Relaxed crystal structures

Al2SnTe (I-42d), relaxed in HSEsol:
{"group": "I-42d", "cell": {"a": 6.176, "c": 12.416}, "sites": [["Al", "8d", 0.2339, 0.25, 0.125], ["Sn", "4a", 0, 0, 0], ["Te", "4b", 0, 0, 0.5]]}

Al31Sn16SbTe16 (P2), relaxed in HSEsol:
{"group": "P2", "cell": {"a": 12.5, "b": 12.232, "c": 12.441, "beta": 91.23}, "sites": [["Sb", "1a", 0, 0.1622, 0], ["Al", "1a", 0, 0.6142, 0], ["Al", "1b", 0, 0.1168, 0.5], ["Al", "1b", 0, 0.6259, 0.5], ["Al", "2e", -0.005, 0.3845, 0.2545], ["Al", "2e", -0.0057, 0.8856, 0.246], ["Al", "1c", 0.5, 0.1321, 0], ["Al", "1c", 0.5, 0.6399, 0], ["Al", "1d", 0.5, 0.133, 0.5], ["Al", "1d", 0.5, 0.6319, 0.5], ["Al", "2e", 0.4969, 0.3676, 0.2488], ["Al", "2e", 0.4959, 0.8658, 0.2517], ["Al", "2e", 0.251, 0.373, -0.001], ["Al", "2e", 0.2468, 0.8772, 0.0038], ["Al", "2e", 0.2493, 0.3758, 0.5072], ["Al", "2e", 0.2487, 0.8726, 0.5032], ["Al", "2e", 0.2468, 0.1264, 0.2384], ["Al", "2e", 0.247, 0.6203, 0.2364], ["Al", "2e", 0.2654, 0.1179, 0.7268], ["Al", "2e", 0.2536, 0.625, 0.74], ["Sn", "2e", 0.1188, 1.0006, 0.1189], ["Sn", "2e", 0.1221, 0.489, 0.1217], ["Sn", "2e", 0.1264, -0.0038, 0.6219], ["Sn", "2e", 0.1253, 0.504, 0.6207], ["Sn", "2e", 0.3735, 0.2486, 0.1218], ["Sn", "2e", 0.37, 0.7508, 0.1241], ["Sn", "2e", 0.3814, 0.2526, 0.6203], ["Sn", "2e", 0.3764, 0.7501, 0.6228], ["Te", "2e", 0.1528, 0.2546, 0.8434], ["Te", "2e", 0.1265, 0.7454, 0.8742], ["Te", "2e", 0.124, 0.2488, 0.3744], ["Te", "2e", 0.1243, 0.7506, 0.3669], ["Te", "2e", 0.3778, -0.0038, 0.8731], ["Te", "2e", 0.3788, 0.5022, 0.875], ["Te", "2e", 0.3721, 0.0007, 0.3738], ["Te", "2e", 0.373, 0.4997, 0.3738]]}

Al32Sn15Te16Se (P-4), relaxed in HSEsol:
{"group": "P-4", "cell": {"a": 12.323, "c": 12.399}, "sites": [["Se", "1a", 0, 0, 0], ["Sn", "1c", 0.5, 0.5, 0], ["Sn", "2g", 0, 0.5, 0.0001], ["Sn", "4h", 0.2494, 0.2498, 0.499], ["Sn", "4h", -0.0044, 0.2473, 0.2475], ["Sn", "4h", 0.5004, 0.2493, 0.2511], ["Te", "1b", 0, 0, 0.5], ["Te", "1d", 0.5, 0.5, 0.5], ["Te", "2g", 0, 0.5, 0.496], ["Te", "4h", 0.248, 0.2482, -0.0008], ["Te", "4h", 0.2471, -0.0006, 0.2455], ["Te", "4h", 0.2506, 0.5, 0.25], ["Al", "4h", 0.1146, 0.1249, 0.1224], ["Al", "4h", 0.6161, 0.1251, 0.1247], ["Al", "4h", 0.1181, 0.6232, 0.1245], ["Al", "4h", 0.6163, 0.6255, 0.1259], ["Al", "4h", 0.3754, 0.1319, 0.3758], ["Al", "4h", 0.874, 0.1314, 0.376], ["Al", "4h", 0.3751, 0.6332, 0.3762], ["Al", "4h", 0.875, 0.6354, 0.3715]]}

Al31Sn16BiTe16 (P2), relaxed in HSEsol:
{"group": "P2", "cell": {"a": 12.501, "b": 12.272, "c": 12.434, "beta": 91.1}, "sites": [["Bi", "1a", 0, 0.1617, 0], ["Al", "1a", 0, 0.6145, 0], ["Al", "1b", 0, 0.1168, 0.5], ["Al", "1b", 0, 0.6261, 0.5], ["Al", "2e", -0.0038, 0.3862, 0.2555], ["Al", "2e", -0.0051, 0.8842, 0.2471], ["Al", "1c", 0.5, 0.1323, 0], ["Al", "1c", 0.5, 0.6392, 0], ["Al", "1d", 0.5, 0.1327, 0.5], ["Al", "1d", 0.5, 0.632, 0.5], ["Al", "2e", 0.4971, 0.367, 0.2491], ["Al", "2e", 0.4966, 0.8659, 0.2516], ["Al", "2e", 0.2525, 0.3747, 0.0001], ["Al", "2e", 0.248, 0.8755, 0.004], ["Al", "2e", 0.2493, 0.3754, 0.5073], ["Al", "2e", 0.249, 0.8731, 0.504], ["Al", "2e", 0.2472, 0.1252, 0.2387], ["Al", "2e", 0.2476, 0.6208, 0.2373], ["Al", "2e", 0.2642, 0.1184, 0.7282], ["Al", "2e", 0.2533, 0.6247, 0.74], ["Sn", "2e", 0.1213, 0.9967, 0.1212], ["Sn", "2e", 0.1228, 0.4906, 0.1221], ["Sn", "2e", 0.1261, -0.0033, 0.6223], ["Sn", "2e", 0.1252, 0.5044, 0.62], ["Sn", "2e", 0.3733, 0.2484, 0.1223], ["Sn", "2e", 0.3711, 0.7502, 0.1245], ["Sn", "2e", 0.3809, 0.2519, 0.6205], ["Sn", "2e", 0.3762, 0.75, 0.623], ["Te", "2e", 0.1542, 0.2603, 0.8425], ["Te", "2e", 0.1264, 0.7454, 0.874], ["Te", "2e", 0.124, 0.2486, 0.3742], ["Te", "2e", 0.1247, 0.7505, 0.3681], ["Te", "2e", 0.3775, -0.0035, 0.8735], ["Te", "2e", 0.3794, 0.5026, 0.8748], ["Te", "2e", 0.3728, 0.0005, 0.3742], ["Te", "2e", 0.3733, 0.4995, 0.3741]]}

CuAl31Sn16Te16 (P2), relaxed in HSEsol:
{"group": "P2", "cell": {"a": 12.342, "b": 12.413, "c": 12.253, "beta": 91.01}, "sites": [["Cu", "1a", 0, 0.1535, 0], ["Al", "1a", 0, 0.6136, 0], ["Al", "1b", 0, 0.1153, 0.5], ["Al", "1b", 0, 0.6222, 0.5], ["Al", "2e", -0.005, 0.3861, 0.2508], ["Al", "2e", -0.0085, 0.8807, 0.2442], ["Al", "1c", 0.5, 0.1314, 0], ["Al", "1c", 0.5, 0.6377, 0], ["Al", "1d", 0.5, 0.1316, 0.5], ["Al", "1d", 0.5, 0.6334, 0.5], ["Al", "2e", 0.4949, 0.3637, 0.2515], ["Al", "2e", 0.4958, 0.8712, 0.2523], ["Al", "2e", 0.2507, 0.3792, 0.0025], ["Al", "2e", 0.2468, 0.873, -0.0011], ["Al", "2e", 0.2499, 0.3726, 0.5025], ["Al", "2e", 0.2494, 0.879, 0.5037], ["Al", "2e", 0.2267, 0.1276, 0.2179], ["Al", "2e", 0.2489, 0.6275, 0.2405], ["Al", "2e", 0.2497, 0.1296, 0.7429], ["Al", "2e", 0.2577, 0.622, 0.7356], ["Sn", "2e", 0.0962, -0.0095, 0.0924], ["Sn", "2e", 0.1255, 0.4974, 0.1265], ["Sn", "2e", 0.1266, 0, 0.6269], ["Sn", "2e", 0.1276, 0.4997, 0.6192], ["Sn", "2e", 0.3707, 0.2481, 0.12], ["Sn", "2e", 0.3727, 0.7536, 0.1242], ["Sn", "2e", 0.3755, 0.2489, 0.6232], ["Sn", "2e", 0.3769, 0.7541, 0.6216], ["Te", "2e", 0.1272, 0.2532, 0.8734], ["Te", "2e", 0.1299, 0.7382, 0.8706], ["Te", "2e", 0.1204, 0.2474, 0.37], ["Te", "2e", 0.1228, 0.7533, 0.3709], ["Te", "2e", 0.3757, -0.0001, 0.8726], ["Te", "2e", 0.3819, 0.4997, 0.8727], ["Te", "2e", 0.3629, 0.0053, 0.3641], ["Te", "2e", 0.3744, 0.5006, 0.3739]]}

AgAl31Sn16Te16 (P2), relaxed in HSEsol:
{"group": "P2", "cell": {"a": 12.365, "b": 12.431, "c": 12.284, "beta": 91.13}, "sites": [["Ag", "1a", 0, 0.154, 0], ["Al", "1a", 0, 0.6136, 0], ["Al", "1b", 0, 0.1159, 0.5], ["Al", "1b", 0, 0.6237, 0.5], ["Al", "2e", -0.0043, 0.3883, 0.2534], ["Al", "2e", -0.0096, 0.8791, 0.2462], ["Al", "1c", 0.5, 0.1325, 0], ["Al", "1c", 0.5, 0.6378, 0], ["Al", "1d", 0.5, 0.1316, 0.5], ["Al", "1d", 0.5, 0.6338, 0.5], ["Al", "2e", 0.4945, 0.3638, 0.2516], ["Al", "2e", 0.4963, 0.8713, 0.2521], ["Al", "2e", 0.2525, 0.3807, 0.0026], ["Al", "2e", 0.2485, 0.871, -0.0025], ["Al", "2e", 0.2496, 0.3728, 0.5022], ["Al", "2e", 0.2497, 0.8791, 0.504], ["Al", "2e", 0.2277, 0.1258, 0.2188], ["Al", "2e", 0.2491, 0.6274, 0.2403], ["Al", "2e", 0.2521, 0.1298, 0.7405], ["Al", "2e", 0.258, 0.6215, 0.7353], ["Sn", "2e", 0.1002, -0.0159, 0.097], ["Sn", "2e", 0.1256, 0.4974, 0.1265], ["Sn", "2e", 0.127, 0.0004, 0.6265], ["Sn", "2e", 0.1276, 0.5009, 0.6176], ["Sn", "2e", 0.3702, 0.2479, 0.1205], ["Sn", "2e", 0.3734, 0.753, 0.1244], ["Sn", "2e", 0.3767, 0.2496, 0.6219], ["Sn", "2e", 0.3769, 0.7539, 0.6217], ["Te", "2e", 0.1343, 0.2601, 0.8661], ["Te", "2e", 0.1303, 0.7373, 0.8699], ["Te", "2e", 0.1206, 0.2471, 0.3698], ["Te", "2e", 0.1233, 0.7532, 0.3712], ["Te", "2e", 0.3758, 0.0003, 0.8726], ["Te", "2e", 0.3829, 0.5002, 0.8727], ["Te", "2e", 0.3641, 0.0049, 0.3649], ["Te", "2e", 0.3744, 0.5009, 0.3739]]}

AuAl31Sn16Te16 (P2), relaxed in HSEsol:
{"group": "P2", "cell": {"a": 12.38, "b": 12.418, "c": 12.279, "beta": 90.92}, "sites": [["Au", "1a", 0, 0.1406, 0], ["Al", "1a", 0, 0.6144, 0], ["Al", "1b", 0, 0.1163, 0.5], ["Al", "1b", 0, 0.6216, 0.5], ["Al", "2e", -0.0042, 0.3871, 0.2515], ["Al", "2e", -0.0086, 0.8795, 0.2474], ["Al", "1c", 0.5, 0.133, 0], ["Al", "1c", 0.5, 0.6361, 0], ["Al", "1d", 0.5, 0.1317, 0.5], ["Al", "1d", 0.5, 0.6338, 0.5], ["Al", "2e", 0.4955, 0.3643, 0.2517], ["Al", "2e", 0.4972, 0.8705, 0.2518], ["Al", "2e", 0.2516, 0.3797, 0.0034], ["Al", "2e", 0.2507, 0.8704, -0.0015], ["Al", "2e", 0.2498, 0.3729, 0.5029], ["Al", "2e", 0.2496, 0.8788, 0.5048], ["Al", "2e", 0.2323, 0.1258, 0.2232], ["Al", "2e", 0.2489, 0.627, 0.2407], ["Al", "2e", 0.2508, 0.1301, 0.7417], ["Al", "2e", 0.2567, 0.6218, 0.736], ["Sn", "2e", 0.1072, -0.0155, 0.1031], ["Sn", "2e", 0.1254, 0.4979, 0.1261], ["Sn", "2e", 0.1269, 0.001, 0.6264], ["Sn", "2e", 0.1273, 0.4998, 0.6191], ["Sn", "2e", 0.3711, 0.2488, 0.1214], ["Sn", "2e", 0.3745, 0.7515, 0.1251], ["Sn", "2e", 0.3762, 0.2494, 0.6225], ["Sn", "2e", 0.3763, 0.7534, 0.622], ["Te", "2e", 0.1312, 0.2571, 0.8699], ["Te", "2e", 0.1298, 0.7393, 0.8706], ["Te", "2e", 0.1212, 0.2478, 0.3703], ["Te", "2e", 0.1235, 0.7525, 0.3724], ["Te", "2e", 0.3759, 0.0006, 0.8728], ["Te", "2e", 0.3814, 0.4998, 0.8726], ["Te", "2e", 0.3659, 0.004, 0.3662], ["Te", "2e", 0.3744, 0.5008, 0.3742]]}

ZnAl32Sn15Te16 (P-4), relaxed in HSEsol:
{"group": "P-4", "cell": {"a": 12.414, "c": 12.302}, "sites": [["Zn", "1a", 0, 0, 0], ["Sn", "1c", 0.5, 0.5, 0], ["Sn", "2g", 0, 0.5, 0.0003], ["Sn", "4h", 0.2468, 0.2467, 0.5036], ["Sn", "4h", 0.0018, 0.2414, 0.2417], ["Sn", "4h", 0.4973, 0.2497, 0.254], ["Te", "1b", 0, 0, 0.5], ["Te", "1d", 0.5, 0.5, 0.5], ["Te", "2g", 0, 0.5, 0.4942], ["Te", "4h", 0.2555, 0.2576, -0.0063], ["Te", "4h", 0.2486, 0.0038, 0.2434], ["Te", "4h", 0.2489, 0.4991, 0.2521], ["Al", "4h", 0.118, 0.1276, 0.0993], ["Al", "4h", 0.613, 0.124, 0.129], ["Al", "4h", 0.116, 0.6245, 0.1266], ["Al", "4h", 0.6152, 0.6232, 0.1272], ["Al", "4h", 0.3725, 0.1318, 0.3777], ["Al", "4h", 0.8753, 0.1286, 0.3692], ["Al", "4h", 0.3745, 0.6344, 0.3762], ["Al", "4h", 0.8754, 0.6398, 0.3721]]}

AgAl23Sn12Te12 (P1), relaxed in HSEsol:
{"group": "P1", "cell": {"a": 12.346, "b": 11.578, "c": 12.265, "alpha": 75.43, "beta": 91.47, "gamma": 58.23}, "sites": [["Ag", "1a", 0.9001, 0.2009, 0.9484], ["Al", "1a", 0.9219, 0.1558, 0.461], ["Al", "1a", 0.4106, 0.1791, 0.9528], ["Al", "1a", 0.412, 0.1765, 0.4578], ["Al", "1a", 0.1448, 0.1692, 0.1791], ["Al", "1a", 0.6855, 0.1674, 0.7337], ["Al", "1a", 0.1669, 0.1716, 0.7006], ["Al", "1a", 0.6626, 0.1729, 0.2152], ["Al", "1a", 0.7366, 0.5201, 0.1221], ["Al", "1a", 0.7442, 0.518, 0.6183], ["Al", "1a", 0.2554, 0.4808, 0.1312], ["Al", "1a", 0.2596, 0.4894, 0.6259], ["Al", "1a", 0.9977, 0.5087, 0.8764], ["Al", "1a", 0.5019, 0.5027, 0.8665], ["Al", "1a", -0.0022, 0.4944, 0.3859], ["Al", "1a", 0.5002, 0.5001, 0.3695], ["Al", "1a", 0.0726, 0.8386, 0.2879], ["Al", "1a", 0.0864, 0.842, 0.7915], ["Al", "1a", 0.5802, 0.8343, 0.2934], ["Al", "1a", 0.589, 0.8271, 0.791], ["Al", "1a", 0.335, 0.8261, 0.0442], ["Al", "1a", 0.8345, 0.8289, 0.0423], ["Al", "1a", 0.3306, 0.8392, 0.5462], ["Al", "1a", 0.8339, 0.836, 0.5338], ["Sn", "1a", 0.1129, 0.9796, 0.1054], ["Sn", "1a", 0.9051, 0.9805, 0.9041], ["Sn", "1a", 0.1264, 0.0021, 0.6265], ["Sn", "1a", 0.8735, 0.0005, 0.373], ["Sn", "1a", 0.2053, 0.3299, 0.0371], ["Sn", "1a", 0.4646, 0.3308, 0.7928], ["Sn", "1a", 0.2107, 0.3312, 0.5424], ["Sn", "1a", 0.4595, 0.3301, 0.2962], ["Sn", "1a", 0.5379, 0.6712, 0.2123], ["Sn", "1a", 0.7915, 0.6671, 0.9578], ["Sn", "1a", 0.5416, 0.6688, 0.7051], ["Sn", "1a", 0.789, 0.672, 0.4543], ["Te", "1a", 0.377, -0.0027, 0.8753], ["Te", "1a", 0.6226, 0.0029, 0.1243], ["Te", "1a", 0.3611, 0.008, 0.3654], ["Te", "1a", 0.6343, 0.0021, 0.632], ["Te", "1a", 0.9608, 0.3467, 0.78], ["Te", "1a", 0.6962, 0.3451, 0.0473], ["Te", "1a", 0.9542, 0.3312, 0.2881], ["Te", "1a", 0.7128, 0.3318, 0.5455], ["Te", "1a", 0.2965, 0.6539, 0.9597], ["Te", "1a", 0.0435, 0.6534, 0.2145], ["Te", "1a", 0.2899, 0.6693, 0.4559], ["Te", "1a", 0.0465, 0.6695, 0.7072]]}

AgAl27Sn14Te14 (P1), relaxed in HSEsol:
{"group": "P1", "cell": {"a": 11.569, "b": 11.623, "c": 13.84, "alpha": 111.75, "beta": 96.33, "gamma": 72.8}, "sites": [["Ag", "1a", 0.1313, 0.0435, 0.0871], ["Al", "1a", 0.5338, 0.1787, 0.353], ["Al", "1a", 0.953, 0.3218, 0.6339], ["Al", "1a", 0.3857, 0.4643, 0.925], ["Al", "1a", 0.8213, 0.6005, 0.2096], ["Al", "1a", 0.2467, 0.7491, 0.5017], ["Al", "1a", 0.6629, 0.8862, 0.7794], ["Al", "1a", 0.194, 0.3944, 0.2908], ["Al", "1a", 0.6112, 0.5366, 0.574], ["Al", "1a", 0.0331, 0.6854, 0.8657], ["Al", "1a", 0.4765, 0.8233, 0.1531], ["Al", "1a", 0.903, 0.9659, 0.4328], ["Al", "1a", 0.3246, 0.1137, 0.7223], ["Al", "1a", 0.7593, 0.2476, 0.9952], ["Al", "1a", 0.8856, 0.2542, 0.2988], ["Al", "1a", 0.2877, 0.4264, 0.6073], ["Al", "1a", 0.7102, 0.5581, 0.8893], ["Al", "1a", 0.1564, 0.7033, 0.1825], ["Al", "1a", 0.5775, 0.8474, 0.4625], ["Al", "1a", 0.991, 0.0001, 0.7461], ["Al", "1a", 0.4364, 0.1413, 0.0376], ["Al", "1a", 0.3302, 0.818, 0.8453], ["Al", "1a", 0.7826, 0.9261, 0.1056], ["Al", "1a", 0.22, 0.0782, 0.4002], ["Al", "1a", 0.6311, 0.223, 0.6743], ["Al", "1a", 0.0688, 0.372, 0.9651], ["Al", "1a", 0.5037, 0.5065, 0.2544], ["Al", "1a", 0.924, 0.6491, 0.5359], ["Sn", "1a", 0.8866, 0.0928, 0.0924], ["Sn", "1a", 0.307, 0.2691, 0.4128], ["Sn", "1a", 0.7262, 0.4086, 0.6934], ["Sn", "1a", 0.1595, 0.5607, 0.9843], ["Sn", "1a", 0.5961, 0.6929, 0.2686], ["Sn", "1a", 0.0173, 0.8373, 0.553], ["Sn", "1a", 0.4378, 0.9877, 0.8439], ["Sn", "1a", 0.0848, 0.9008, 0.8891], ["Sn", "1a", 0.5542, 0.0183, 0.1609], ["Sn", "1a", 0.9878, 0.1567, 0.4416], ["Sn", "1a", 0.4048, 0.3065, 0.7314], ["Sn", "1a", 0.8398, 0.4439, 0.0147], ["Sn", "1a", 0.2757, 0.5882, 0.3096], ["Sn", "1a", 0.695, 0.7283, 0.5865], ["Te", "1a", 0.2429, 0.9042, 0.2075], ["Te", "1a", 0.6622, 0.0502, 0.4782], ["Te", "1a", 0.0832, 0.1996, 0.7642], ["Te", "1a", 0.5231, 0.341, 0.0528], ["Te", "1a", 0.9534, 0.4747, 0.335], ["Te", "1a", 0.3673, 0.6369, 0.6387], ["Te", "1a", 0.7935, 0.7598, 0.9068], ["Te", "1a", 0.2027, 0.2467, 0.0885], ["Te", "1a", 0.6406, 0.3647, 0.3669], ["Te", "1a", 0.0496, 0.5219, 0.6628], ["Te", "1a", 0.4741, 0.6667, 0.9501], ["Te", "1a", 0.9152, 0.7998, 0.2321], ["Te", "1a", 0.3419, 0.9467, 0.5236], ["Te", "1a", 0.7531, 0.0886, 0.7953]]}

AgAl27Sn14Te14 (P1), relaxed in HSEsol:
{"group": "P1", "cell": {"a": 11.592, "b": 11.468, "c": 13.988, "alpha": 112.55, "beta": 97.92, "gamma": 73.75}, "sites": [["Ag", "1a", 0.1042, 0.0493, 0.1081], ["Al", "1a", 0.5361, 0.1686, 0.3497], ["Al", "1a", 0.9588, 0.3356, 0.6398], ["Al", "1a", 0.3822, 0.464, 0.9234], ["Al", "1a", 0.8209, 0.6011, 0.2115], ["Al", "1a", 0.2386, 0.7352, 0.488], ["Al", "1a", 0.6843, 0.8895, 0.7776], ["Al", "1a", 0.1719, 0.3523, 0.2553], ["Al", "1a", 0.611, 0.5407, 0.579], ["Al", "1a", 0.049, 0.7242, 0.8904], ["Al", "1a", 0.473, 0.814, 0.1523], ["Al", "1a", 0.9038, 0.9722, 0.4362], ["Al", "1a", 0.3297, 0.1042, 0.72], ["Al", "1a", 0.7543, 0.2597, 1.0067], ["Al", "1a", 0.8554, 0.2722, 0.3121], ["Al", "1a", 0.2884, 0.4277, 0.6161], ["Al", "1a", 0.7182, 0.5713, 0.8938], ["Al", "1a", 0.1489, 0.6928, 0.183], ["Al", "1a", 0.5801, 0.8433, 0.4612], ["Al", "1a", 1.0096, 0.0036, 0.7502], ["Al", "1a", 0.4315, 0.1297, 0.0282], ["Al", "1a", 0.3539, 0.8044, 0.8294], ["Al", "1a", 0.7732, 0.946, 0.1181], ["Al", "1a", 0.2069, 0.064, 0.3985], ["Al", "1a", 0.6423, 0.2275, 0.683], ["Al", "1a", 0.0654, 0.3669, 0.9634], ["Al", "1a", 0.4909, 0.5022, 0.2489], ["Al", "1a", 0.9288, 0.6505, 0.5361], ["Sn", "1a", 0.8683, 0.1258, 0.1195], ["Sn", "1a", 0.1972, 0.202, 0.0504], ["Sn", "1a", 0.7346, 0.4177, 0.6986], ["Sn", "1a", 0.1589, 0.561, 0.9828], ["Sn", "1a", 0.5962, 0.6853, 0.268], ["Sn", "1a", 0.0193, 0.8435, 0.5557], ["Sn", "1a", 0.4627, 0.9769, 0.8342], ["Sn", "1a", 0.1334, 0.926, 0.8973], ["Sn", "1a", 0.5438, 0.0125, 0.1568], ["Sn", "1a", 0.9805, 0.1733, 0.4471], ["Sn", "1a", 0.4146, 0.2979, 0.7299], ["Sn", "1a", 0.8398, 0.4523, 0.0156], ["Sn", "1a", 0.2653, 0.5575, 0.2984], ["Sn", "1a", 0.7033, 0.7279, 0.5862], ["Te", "1a", 0.2415, 0.8947, 0.2084], ["Te", "1a", 0.6613, 0.0551, 0.4831], ["Te", "1a", 0.0904, 0.2071, 0.7603], ["Te", "1a", 0.5166, 0.3378, 0.0482], ["Te", "1a", 0.9512, 0.4747, 0.3393], ["Te", "1a", 0.3723, 0.6279, 0.6259], ["Te", "1a", 0.8057, 0.7789, 0.9158], ["Te", "1a", 0.3015, 0.2627, 0.4114], ["Te", "1a", 0.618, 0.3765, 0.3789], ["Te", "1a", 0.0583, 0.5392, 0.6719], ["Te", "1a", 0.4812, 0.6628, 0.946], ["Te", "1a", 0.9124, 0.8063, 0.2357], ["Te", "1a", 0.3438, 0.9378, 0.518], ["Te", "1a", 0.7733, 0.0946, 0.8025]]}
